Relaxed structures: P-3m1 La2O2S(01-11) on Fd-3m Si(100)

2 cells of La2O2S(01-11) on 4 of Si(100), with [2-1-10] along [011]; the film is strained by −1.1% and −5.0% in the plane and +2.7% along its normal. The learned potential PET-MAD placed the film on the substrate, for up to three pairs of terminations. DFT then relaxed up to 6 Å on each side of the interface, with the rest of the substrate held and the rest of the film rigid, and the same atoms of each slab alone.

The interface (8 H, 24 La, 24 O, 12 S and 68 Si atoms), relaxed in r2SCAN+rVV10:
136
Lattice="3.8403 0 0 0 15.3612 0 0 0 56" pbc="T T F"
H 1.923 1.659 6.737
H 1.923 5.5 6.737
H 1.923 9.34 6.737
H 1.923 13.18 6.737
H 1.915 3.691 7.887
H 1.915 7.531 7.887
H 1.915 11.371 7.887
H 1.915 15.211 7.887
Si 1.92 2.223 8.111
Si 1.92 6.063 8.111
Si 1.92 9.904 8.111
Si 1.92 13.744 8.111
Si 3.839 1.895 9.402
Si 3.839 5.736 9.402
Si 3.839 9.576 9.402
Si 3.839 13.416 9.402
Si 0 3.818 10.758
Si 0 7.658 10.758
Si 0 11.498 10.758
Si 0 15.339 10.758
Si 1.92 0.002 12.114
Si 1.92 3.842 12.114
Si 1.92 7.683 12.114
Si 1.92 11.523 12.114
Si 1.92 1.92 13.469
Si 1.92 5.76 13.469
Si 1.92 9.601 13.469
Si 1.92 13.441 13.469
Si 0 1.92 14.827
Si 0 5.76 14.827
Si 0 9.601 14.827
Si 0 13.441 14.827
Si 0 0 16.184
Si 0 3.84 16.184
Si 0 7.681 16.184
Si 0 11.521 16.184
Si 1.92 0 17.542
Si 1.92 3.84 17.542
Si 1.92 7.681 17.542
Si 1.92 11.521 17.542
Si 1.92 1.92 18.9
Si 1.92 5.76 18.9
Si 1.92 9.601 18.9
Si 1.92 13.441 18.9
Si 0 1.92 20.258
Si 0 5.76 20.258
Si 0 9.601 20.258
Si 0 13.441 20.258
Si 0 0 21.615
Si 0 3.84 21.615
Si 0 7.681 21.615
Si 0 11.521 21.615
Si 1.92 0 22.973
Si 1.92 3.84 22.973
Si 1.92 7.681 22.973
Si 1.92 11.521 22.973
Si 1.92 1.92 24.331
Si 1.92 5.76 24.331
Si 1.92 9.601 24.331
Si 1.92 13.441 24.331
Si 0 1.96 25.689
Si 3.827 5.72 25.705
Si 0 9.639 25.689
Si 0.014 13.403 25.705
Si 0.066 0.006 26.97
Si 3.775 7.684 26.97
Si 3.728 3.833 27.157
Si 0.112 11.514 27.155
Si 1.995 0.078 28.327
Si 1.846 7.758 28.327
Si 1.781 3.778 28.607
Si 2.06 11.459 28.606
Si 1.274 5.887 29.6
Si 2.573 13.568 29.599
Si 1.785 1.795 29.88
Si 2.055 9.476 29.878
O 1.095 6.211 31.264
O 2.754 13.891 31.262
La 2.973 5.187 32.375
La 0.877 12.867 32.374
La 2.905 0.884 32.575
La 0.946 8.565 32.577
S 1.012 3.107 32.752
S 2.838 10.788 32.752
O 2.88 7.368 33.344
O 0.971 15.048 33.343
O 2.909 4.881 34.741
O 0.943 12.562 34.741
La 0.985 3.733 35.585
La 2.867 11.414 35.585
S 2.893 1.492 35.679
S 0.958 9.173 35.68
La 2.889 6.968 35.858
La 0.963 14.649 35.858
O 0.974 5.863 36.715
O 2.879 13.544 36.715
O 0.964 3.249 37.954
O 2.884 10.929 37.954
La 2.885 2.134 38.772
La 0.965 9.815 38.772
S 2.886 7.584 38.937
S 0.966 15.265 38.937
La 0.969 5.351 39.106
La 2.889 13.031 39.106
O 2.888 4.237 39.926
O 0.968 11.917 39.926
O 2.884 1.688 41.164
O 0.964 9.368 41.164
La 0.965 0.573 41.982
La 2.885 8.253 41.982
S 0.966 6.023 42.147
S 2.886 13.704 42.147
La 2.889 3.79 42.317
La 0.969 11.47 42.317
O 0.968 2.675 43.136
O 2.888 10.356 43.136
O 0.964 0.127 44.374
O 2.884 7.807 44.374
La 0.964 6.679 45.147
La 2.884 14.359 45.147
S 2.884 4.444 45.323
S 0.964 12.125 45.323
La 0.966 2.22 45.534
La 2.886 9.9 45.534
O 2.887 1.103 46.337
O 0.967 8.783 46.337
O 0.964 6.178 47.456
O 2.885 13.859 47.456
La 2.883 5.105 48.269
La 0.963 12.785 48.269
La 2.885 0.597 48.699
S 0.964 2.911 48.66
La 0.965 8.278 48.699
S 2.884 10.591 48.66
O 2.886 7.146 49.327
O 0.966 14.827 49.327

The strained slab of P-3m1 La2O2S(01-11) alone (24 La, 24 O and 12 S atoms), relaxed in r2SCAN+rVV10:
60
Lattice="3.8403 0 0 0 15.3612 0 0 0 30.72" pbc="T T F"
O 0.968 6.493 6.53
O 2.888 14.174 6.531
S 0.968 3.058 7.246
La 2.888 5.366 7.178
S 2.888 10.739 7.246
La 0.968 13.047 7.178
La 2.888 0.857 7.596
La 0.968 8.538 7.596
O 2.888 7.463 8.413
O 0.968 15.143 8.413
O 2.889 4.843 9.543
O 0.968 12.524 9.543
La 0.968 3.727 10.351
La 2.888 11.408 10.351
S 2.889 1.499 10.553
S 0.968 9.18 10.553
La 2.889 6.949 10.74
La 0.969 14.629 10.74
O 0.969 5.822 11.535
O 2.889 13.503 11.535
O 0.967 3.254 12.765
O 2.887 10.935 12.765
La 2.888 2.139 13.582
La 0.968 9.82 13.582
S 2.889 7.59 13.748
S 0.969 15.27 13.748
La 0.971 5.356 13.917
La 2.892 13.037 13.917
O 2.891 4.242 14.737
O 0.971 11.923 14.737
O 2.887 1.693 15.975
O 0.967 9.374 15.975
La 0.968 0.578 16.793
La 2.888 8.259 16.793
S 0.969 6.029 16.958
S 2.889 13.709 16.958
La 2.892 3.795 17.127
La 0.971 11.476 17.127
O 0.971 2.681 17.947
O 2.891 10.362 17.947
O 0.967 0.132 19.185
O 2.887 7.813 19.185
La 0.966 6.684 19.958
La 2.886 14.365 19.958
S 2.887 4.45 20.133
S 0.967 12.13 20.133
La 0.968 2.225 20.345
La 2.889 9.906 20.345
O 2.89 1.108 21.148
O 0.97 8.789 21.148
O 0.967 6.184 22.267
O 2.888 13.864 22.267
La 2.886 5.11 23.08
La 0.965 12.791 23.08
La 2.888 0.603 23.51
S 0.967 2.916 23.471
La 0.968 8.284 23.51
S 2.887 10.597 23.471
O 2.889 7.152 24.138
O 0.969 14.832 24.138
